Relaxed structures from a DFT study of one In atom on free-standing graphene with a single C vacancy whose 3 rim atoms are replaced by N

They can include metastable forms and reference structures, such as a clean host or a free molecule. Learned potentials proposed many of the starting structures, and made any amorphous part.

A slab (C68InN3), relaxed in r2SCAN+rVV10:
72
Lattice="14.7285 0 0 -7.3642 12.7552 0 0 0 14" pbc="T T F"
C 7.363 0.002 5.944
C -2.458 5.669 5.935
C -0.002 5.677 5.912
C 2.455 5.67 5.932
C -1.231 6.379 5.898
C 1.227 6.379 5.9
C 11.043 6.377 5.948
C -3.684 7.793 5.933
C -1.229 7.795 5.875
C 1.226 7.795 5.885
C -2.456 8.502 5.895
C -0.002 8.504 5.871
C 2.452 8.502 5.918
C -2.45 9.917 5.905
C -0.002 9.921 5.881
C 2.446 9.917 5.939
C -1.227 10.63 5.893
C 1.224 10.63 5.914
C -1.227 12.048 5.924
C 1.225 12.047 5.947
C 4.91 0.001 5.969
C 9.814 0 6.008
C 4.896 1.415 6.012
C 7.363 1.418 5.98
C 9.83 1.415 6.046
C 6.128 2.125 5.995
C 8.597 2.125 6.013
C 3.673 3.534 6.015
C 6.134 3.542 6.008
C 8.592 3.542 6.021
C 11.053 3.534 6.041
C -1.227 3.559 6.026
C 1.225 3.559 6.013
C 4.904 4.246 5.998
C 9.821 4.246 6.014
C -0.002 4.265 5.978
C 2.455 4.254 5.975
C 7.363 4.252 6.015
C 12.27 4.254 5.992
C 4.909 5.669 5.985
C 7.363 5.671 6.022
C 9.817 5.668 5.989
C 3.682 6.377 5.952
C 6.138 6.384 6.016
C 8.587 6.384 6.014
C 3.681 7.793 5.952
C 6.14 7.806 6.049
C 8.586 7.806 6.039
C 4.906 8.501 6.011
C 9.818 8.501 5.989
C -4.897 9.914 6.021
C -3.673 10.623 5.971
C 3.669 10.623 6.014
C -3.671 12.038 6.007
C 3.651 2.109 6.071
C 11.075 2.108 6.107
C 7.363 8.538 6.106
C 4.893 9.914 6.054
C 3.667 12.037 6.053
C 2.416 1.396 6.183
C 12.31 1.396 6.218
C -1.185 2.151 6.196
C 1.183 2.152 6.179
C 7.363 9.964 6.216
C -6.095 10.655 6.191
C 6.092 10.654 6.214
C -4.911 12.706 6.174
C 4.908 12.706 6.214
N -6.04 11.991 6.348
N 0 1.532 6.356
N 6.038 11.99 6.376
In 0.016 0.006 8.129

A slab (C68InN3), relaxed in r2SCAN+rVV10:
72
Lattice="14.7285 0 0 -7.3642 12.7552 0 0 0 14" pbc="T T F"
N -5.161 12.528 5.682
In -6.987 12.37 6.634
C 2.735 0.184 6.782
C -3.591 12.084 7.387
N 0.038 1.523 7.545
C 2.472 1.479 7.487
C -3.718 10.675 7.548
C 1.234 2.181 7.631
C -4.996 9.935 7.624
C 8.47 10.554 7.586
C 4.944 0.01 7.728
C -1.175 2.119 7.736
N 5.986 11.9 7.731
C 4.925 1.433 7.825
C 12.321 1.362 7.815
C 3.68 2.142 7.806
C -2.506 9.947 7.815
C 11.081 2.089 7.93
C -1.228 3.537 7.874
C 1.231 3.568 7.9
C 12.268 4.238 7.938
C -0.008 4.259 7.945
C -3.72 7.801 7.912
C -2.498 8.52 7.914
C 9.776 8.518 7.864
C 7.306 9.865 7.905
C -1.262 10.634 7.932
C -1.224 12.046 7.929
C 4.885 12.676 7.868
C 7.371 1.411 8.036
C 9.833 1.399 8.018
C 6.135 2.124 8.004
C 3.677 3.541 8.039
C 11.053 3.514 7.953
C 9.82 4.231 8.026
C -2.474 5.664 7.975
C 9.806 5.654 8.031
C -1.257 6.381 8.018
C 11.024 6.38 7.977
C -1.27 7.804 8.019
C 8.563 7.788 8.033
C 6.026 10.569 7.961
C -0.003 12.752 8.039
C 8.602 2.113 8.051
C 6.135 3.537 8.117
C 8.595 3.531 8.07
C 7.363 4.238 8.141
C 2.452 4.255 8.055
C -0.024 5.67 8.051
C 8.579 6.364 8.1
C -0.037 8.502 8.101
C 7.32 8.466 8.108
C -0.04 9.917 8.076
C 1.212 12.037 8.109
C 3.649 12.013 8.07
C 2.439 12.741 8.079
C 4.902 4.236 8.163
C 2.432 5.662 8.19
C 7.356 5.653 8.183
C 1.202 6.37 8.158
C 1.19 7.787 8.197
C 2.406 9.902 8.23
C 4.846 9.873 8.203
C 1.189 10.619 8.15
C 3.631 10.601 8.186
C 4.89 5.648 8.263
C 3.658 6.357 8.283
C 6.118 6.35 8.261
C 3.646 7.769 8.318
C 6.104 7.76 8.258
C 2.415 8.486 8.269
C 4.871 8.462 8.3
